Relaxed structures from a DFT study of B on C's site next to interstitial O in SiC (P63mc); 4H polytype, on the C site with 4 Si at 1.89 Å

They can include metastable forms, forms that only their symmetry keeps from distorting, and reference structures, such as a clean host or a free molecule. Many lattices were held, and may come from another functional. Learned potentials proposed many of the starting structures, and made any amorphous part.

A supercell with the defect (1 B, 79 C, 1 O and 80 Si atoms, charge +1), relaxed in r2SCAN:
161
Lattice="-6.1558 10.6622 0 7.6948 -2.6655 -10.0772 -12.3116 -5.3311 0" pbc="T T T"
Si -1.541 -2.66 -10.072
Si -3.097 0.004 -10.058
Si 0.011 0.011 -10.054
Si 3.081 0.004 -10.074
O -1.526 3.375 -8.709
C -6.156 -5.337 -8.19
C -3.074 -5.328 -8.19
C -7.684 -2.666 -8.192
C -4.631 -2.699 -8.192
C -1.54 -2.678 -8.185
C 1.536 -2.674 -8.194
C 4.617 -2.657 -8.189
C -3.126 -0.097 -8.177
C 0.037 -0.087 -8.174
C -9.237 0 -8.188
C -6.164 -0.006 -8.186
C 3.08 0 -8.185
C -10.757 2.693 -8.192
C -7.709 2.665 -8.19
C -4.645 2.658 -8.189
C 1.56 2.667 -8.187
C -6.154 5.323 -8.189
C -3.121 5.395 -8.208
C 0.049 5.412 -8.203
B -1.542 2.238 -7.92
Si -4.609 -6.206 -7.558
Si -6.16 -3.569 -7.56
Si -3.081 -3.561 -7.559
Si -0.001 -3.563 -7.559
Si -7.7 -0.892 -7.556
Si -4.654 -0.945 -7.552
Si 4.618 -0.885 -7.56
Si -9.239 1.78 -7.556
Si -6.189 1.775 -7.556
Si 3.103 1.779 -7.557
Si -7.699 4.44 -7.559
Si -4.622 4.435 -7.554
Si -1.535 4.727 -7.603
Si -3.096 7.147 -7.558
Si 0.028 7.168 -7.556
Si -1.543 -0.916 -7.542
Si 1.564 -0.93 -7.547
Si 1.545 4.445 -7.548
Si -3.269 1.617 -7.449
Si 0.185 1.624 -7.443
C -7.698 -6.227 -5.669
C -9.227 -3.559 -5.662
C -6.16 -3.561 -5.666
C -3.08 -3.554 -5.663
C -10.769 -0.899 -5.659
C -7.7 -0.891 -5.662
C -4.633 -0.9 -5.661
C -1.541 -0.886 -5.652
C 1.548 -0.908 -5.655
C -12.309 1.778 -5.662
C -9.24 1.776 -5.659
C -6.171 1.777 -5.657
C -10.774 4.443 -5.662
C -7.698 4.442 -5.663
C -4.617 4.427 -5.666
C -1.536 4.41 -5.745
C -6.153 7.103 -5.665
C -3.074 7.097 -5.666
C -3.127 1.738 -5.583
C 0.048 1.739 -5.579
Si -6.165 -5.337 -5.051
Si -1.538 2.629 -5.054
Si -6.152 5.325 -5.051
Si -3.084 5.316 -5.055
Si 0.012 5.322 -5.053
Si -10.746 -2.67 -5.004
Si -7.693 -2.668 -5.038
Si -4.625 -2.669 -5.047
Si -1.538 -2.665 -5.049
Si -9.232 0 -5.035
Si -6.165 -0.002 -5.036
Si -3.094 -0.033 -5.006
Si 0.014 -0.033 -5.004
Si 3.082 -0.007 -5.036
Si -10.77 2.669 -5.033
Si -7.706 2.669 -5.033
Si -4.644 2.659 -5.006
Si -9.235 5.333 -5.043
Si -4.612 7.983 -5.033
Si -1.539 7.995 -5.037
C -7.697 -2.664 -3.151
C -4.625 -2.65 -3.166
C -12.316 -0.004 -3.164
C -13.85 2.664 -3.151
C -1.539 2.665 -3.164
C -12.327 5.326 -3.169
C -6.141 5.326 -3.169
C -3.067 5.321 -3.166
C -7.689 8.011 -3.167
C -9.235 -5.332 -3.149
C -10.761 -2.661 -3.13
C -9.235 0.003 -3.148
C -6.163 0.01 -3.149
C -3.083 -0.01 -3.13
C 0.005 -0.008 -3.13
C -10.772 2.671 -3.137
C -7.704 2.676 -3.136
C -4.628 2.669 -3.13
C -9.235 5.346 -3.142
C -4.612 7.99 -3.149
Si -10.811 6.242 -2.575
Si -7.658 6.242 -2.576
Si -10.767 -4.441 -2.512
Si -7.7 -4.441 -2.521
Si -12.31 -1.78 -2.521
Si -9.228 -1.771 -2.508
Si -6.166 -1.766 -2.529
Si -3.078 -1.781 -2.522
Si -13.848 0.886 -2.524
Si -10.773 0.888 -2.52
Si -7.701 0.895 -2.514
Si -4.622 0.888 -2.511
Si -1.538 0.885 -2.518
Si -15.387 3.553 -2.518
Si -12.316 3.555 -2.519
Si -9.237 3.564 -2.515
Si -6.16 3.559 -2.51
Si -3.076 3.55 -2.52
Si -4.606 6.215 -2.526
Si -6.145 8.885 -2.518
C -10.827 6.265 -0.698
C -7.64 6.267 -0.7
C -10.766 -4.434 -0.623
C -12.31 -1.775 -0.629
C -9.231 -1.768 -0.618
C -6.173 -1.754 -0.637
C -13.848 0.889 -0.629
C -10.771 0.898 -0.624
C -7.706 0.909 -0.621
C -4.621 0.894 -0.619
C -1.537 0.894 -0.625
C -15.387 3.556 -0.624
C -12.315 3.558 -0.622
C -9.237 3.615 -0.557
C -6.158 3.562 -0.616
C -3.075 3.556 -0.625
C -13.852 6.223 -0.624
C -4.61 6.219 -0.627
C -9.233 8.89 -0.626
C -6.137 8.903 -0.629
Si -9.234 5.468 -0.297
Si -12.302 -5.315 -0.004
Si -13.848 -2.662 -0.001
Si -10.77 -2.659 -0.001
Si -7.699 -2.662 0
Si -15.383 0 -0.002
Si -12.313 -0.002 -0.002
Si -6.165 0.015 -0.002
Si -3.078 0.011 -0.002
Si -16.922 2.667 -0.001
Si -13.855 2.664 0.001
Si -15.392 5.333 0
Si -12.321 5.329 -0.006
Si -6.148 5.333 -0.004
Si -10.798 8.037 -0.029
Si -7.669 8.037 -0.026
